Relaxed point defects in NbCuRb2Te4 (Fddd)

Each is one defect in a periodic cell, named by the atoms that it adds and removes. Nearby atoms may have rearranged, and its site needn't be the most stable one. Unless it was free, the lattice is the bulk crystal's, which may come from another functional.

Cu in place of one Te atom (Cu7Nb6Rb12Te23, charge +1), relaxed in r2SCAN+rVV10:
48
Lattice="-9.0424 7.3252 0 -9.0424 -7.3252 0 0 7.3252 13.0318" pbc="T T T"
Cu -9.149 0.023 0.005
Nb -6.072 0.004 0.012
Cu -3.05 0.126 0.089
Nb -12.243 0.163 0.09
Cu -15.417 0.281 0.36
Te -7.639 -1.555 1.456
Te -10.574 1.605 1.511
Te -4.615 1.558 1.553
Te -10.555 5.947 1.611
Rb -10.725 -3.506 1.714
Te -13.794 -1.266 1.658
Rb -7.586 3.701 1.794
Rb -13.638 3.691 1.905
Cu -17.091 1.113 2.052
Te -8.759 9.435 4.453
Rb -8.965 -0.011 4.659
Rb -11.929 7.358 4.716
Te -2.898 5.101 4.941
Rb -5.877 7.169 4.927
Te -11.964 2.117 4.986
Te -5.991 2.134 4.988
Te -14.877 5.248 4.993
Te -8.922 5.154 5.05
Cu -1.354 3.468 6.199
Nb -16.424 3.586 6.263
Cu -13.454 3.636 6.468
Nb -10.46 3.614 6.528
Cu -7.424 3.634 6.549
Nb -4.385 3.568 6.47
Te -8.992 -2.36 7.784
Te -14.999 2.089 7.876
Te -11.808 9.344 7.861
Te -8.922 2.114 8.04
Te -12.015 5.085 8.05
Te -5.849 5.046 8.073
Rb -5.933 0.014 8.344
Rb -8.916 7.188 8.292
Rb -11.924 -0.006 8.357
Rb -7.671 3.919 11.145
Rb -13.66 3.613 11.183
Rb -10.617 10.886 11.153
Te -10.789 5.99 11.531
Te -7.608 8.77 11.474
Te -16.561 5.898 11.564
Te -4.435 5.884 11.588
Te -10.556 1.697 11.673
Te -13.924 8.999 11.766
Nb -0.047 7.336 13.019

Cu in place of one Nb atom (Cu7Nb5Rb12Te24, charge -4), relaxed in r2SCAN+rVV10:
48
Lattice="-9.0424 7.3252 0 -9.0424 -7.3252 0 0 7.3252 13.0318" pbc="T T T"
Cu -18.035 0.012 0
Cu -14.963 0.004 0
Nb -11.934 0.002 -0.001
Cu -9.052 0 0
Nb -6.173 0.001 0
Cu -3.16 0.005 0.002
Te -13.448 -1.525 1.492
Te -7.647 -1.54 1.549
Te -4.661 1.527 1.498
Rb -10.492 -4.033 1.57
Te -16.443 1.461 1.582
Te -10.453 1.536 1.553
Rb -7.613 4.024 1.575
Te -10.656 5.92 1.561
Rb -13.552 3.689 1.732
Rb -12.066 7.295 4.598
Rb -6.013 7.365 4.609
Rb -9.043 0.002 4.72
Te -9.055 9.499 4.943
Te -12.065 2.173 4.986
Te -6.059 2.184 4.977
Te -15.056 5.178 5.011
Te -9.025 5.174 4.97
Te -2.988 5.166 5
Nb -16.611 3.663 6.515
Cu -13.56 3.663 6.516
Nb -10.519 3.664 6.516
Cu -7.549 3.664 6.517
Nb -4.523 3.663 6.518
Cu -1.491 3.663 6.514
Te -15.058 2.145 8.018
Te -2.983 2.162 8.034
Te -12.065 5.153 8.047
Te -9.057 -2.174 8.087
Te -9.026 2.154 8.065
Te -6.059 5.141 8.06
Rb -9.043 7.322 8.312
Rb -12.067 0.031 8.439
Rb -6.014 -0.037 8.425
Rb -13.558 3.644 11.301
Te -10.662 1.421 11.477
Rb -7.612 3.306 11.458
Te -10.453 5.791 11.477
Te -4.659 5.8 11.538
Te -16.45 5.881 11.451
Te -13.446 8.859 11.542
Te -7.649 8.865 11.481
Rb -10.489 11.363 11.464

Cu in place of one Nb atom (Cu7Nb5Rb12Te24, charge -2, atomic moments summing to 1.4 μB), relaxed in r2SCAN+rVV10:
48
Lattice="-9.0424 7.3252 0 -9.0424 -7.3252 0 0 7.3252 13.0318" pbc="T T T"
Cu -14.996 0.011 0.005
Nb -6.196 0.005 0.009
Cu -3.255 0.027 0.013
Te -13.493 -1.529 1.507
Te -7.679 -1.532 1.538
Te -10.516 1.544 1.528
Te -4.697 1.544 1.52
Te -10.468 6.23 1.468
Rb -10.501 -4.056 1.604
Te -16.353 1.56 1.562
Rb -7.615 3.891 1.63
Rb -13.454 3.811 1.747
Rb -12.091 7.336 4.635
Rb -6.057 7.346 4.634
Rb -9.08 -0.007 4.712
Te -9.062 5.144 4.949
Te -12.101 2.139 5.013
Te -6.094 2.157 5.03
Te -3.021 5.142 4.98
Te -15.076 5.158 4.994
Te -9.097 9.482 5.003
Nb -16.617 3.662 6.518
Cu -13.588 3.658 6.511
Nb -10.571 3.665 6.512
Cu -7.58 3.675 6.526
Nb -4.556 3.674 6.528
Cu -1.53 3.673 6.529
Te -15.077 2.158 8.03
Te -12.108 5.192 8.003
Te -6.097 5.186 8.029
Te -9.077 -2.154 8.054
Te -9.066 2.188 8.081
Te -3.025 2.217 8.084
Rb -9.089 7.349 8.325
Rb -12.084 -0.017 8.391
Rb -6.046 -0.007 8.392
Rb -13.395 3.457 11.261
Rb -7.627 3.444 11.407
Te -16.249 5.694 11.449
Rb -10.479 11.419 11.437
Te -10.509 5.8 11.485
Te -4.676 5.81 11.536
Te -13.499 8.873 11.527
Te -7.668 8.854 11.494
Te -10.455 1.104 11.564
Cu -17.575 7.265 12.991
Nb -12.015 7.329 13.025
Cu -9.097 7.328 13.029

Cu in place of one Nb atom (Cu7Nb5Rb12Te24, charge -3, atomic moments summing to 0.7 μB), loosely relaxed in r2SCAN+rVV10:
48
Lattice="-9.0424 7.3252 0 -9.0424 -7.3252 0 0 7.3252 13.0318" pbc="T T T"
Cu -17.984 0.007 0.01
Cu -15.02 0.006 0.003
Nb -11.989 0.002 0
Cu -9.059 0.001 0
Nb -6.137 0.002 0.001
Cu -3.12 0.007 0.002
Te -13.507 -1.525 1.493
Te -7.63 -1.525 1.539
Te -10.486 1.518 1.545
Te -4.621 1.522 1.503
Te -10.599 5.922 1.541
Rb -10.505 -3.962 1.594
Te -16.475 1.488 1.575
Rb -7.609 3.932 1.608
Rb -13.538 3.706 1.744
Rb -12.058 7.298 4.61
Rb -6.022 7.364 4.616
Rb -9.042 0.003 4.705
Te -12.067 2.172 4.991
Te -6.054 2.183 4.978
Te -15.058 5.175 5.011
Te -9.022 5.173 4.981
Te -2.993 5.167 5
Te -9.062 9.5 4.961
Nb -16.606 3.663 6.516
Cu -13.561 3.663 6.515
Nb -10.522 3.664 6.516
Cu -7.542 3.664 6.516
Nb -4.525 3.664 6.517
Cu -1.5 3.662 6.514
Te -15.056 2.151 8.02
Te -2.992 2.162 8.033
Te -12.069 5.155 8.042
Te -9.064 -2.172 8.068
Te -9.023 2.155 8.051
Te -6.056 5.143 8.057
Rb -9.043 7.323 8.327
Rb -12.058 0.029 8.424
Rb -6.022 -0.033 8.414
Rb -13.54 3.624 11.289
Rb -7.606 3.396 11.425
Rb -10.505 11.291 11.44
Te -10.592 1.402 11.492
Te -10.486 5.809 11.486
Te -4.616 5.809 11.534
Te -16.482 5.858 11.463
Te -13.504 8.855 11.538
Te -7.631 8.853 11.492

Cu in place of one Nb atom (Cu7Nb5Rb12Te24, charge -1, atomic moments summing to 0.7 μB), relaxed in r2SCAN+rVV10:
48
Lattice="-9.0424 7.3252 0 -9.0424 -7.3252 0 0 7.3252 13.0318" pbc="T T T"
Cu -14.902 0.018 0.027
Nb -6.208 0 -0.001
Cu -3.356 -0.018 0.008
Te -10.371 6.442 1.295
Te -13.448 -1.524 1.546
Te -7.674 -1.519 1.545
Te -4.7 1.544 1.518
Te -10.502 1.564 1.521
Rb -10.479 -4.034 1.646
Te -16.22 1.64 1.57
Rb -7.593 3.875 1.631
Rb -13.4 3.849 1.764
Rb -6.1 7.33 4.641
Rb -9.105 -0.018 4.708
Rb -12.12 7.395 4.667
Te -9.135 5.115 4.901
Te -12.146 2.109 5.036
Te -6.146 2.157 5.036
Te -3.049 5.131 4.98
Te -15.097 5.154 4.987
Te -9.115 9.489 5.017
Nb -16.621 3.662 6.524
Cu -13.618 3.661 6.51
Nb -10.643 3.665 6.51
Cu -7.65 3.667 6.514
Nb -4.601 3.681 6.525
Cu -1.546 3.688 6.542
Te -15.086 2.155 8.033
Te -12.149 5.223 7.98
Te -6.173 5.195 7.998
Te -9.074 -2.147 8.06
Te -9.137 2.211 8.12
Te -3.057 2.239 8.082
Rb -9.123 7.367 8.335
Rb -12.113 -0.083 8.356
Rb -6.08 0.021 8.378
Rb -13.352 3.421 11.234
Rb -7.604 3.448 11.398
Rb -10.456 11.385 11.396
Te -16.133 5.669 11.461
Te -10.502 5.765 11.507
Te -4.709 5.775 11.509
Te -13.459 8.862 11.504
Te -7.669 8.852 11.488
Te -10.383 0.865 11.73
Cu -17.363 7.3 13.001
Nb -11.996 7.327 13.03
Cu -9.094 7.328 13.029
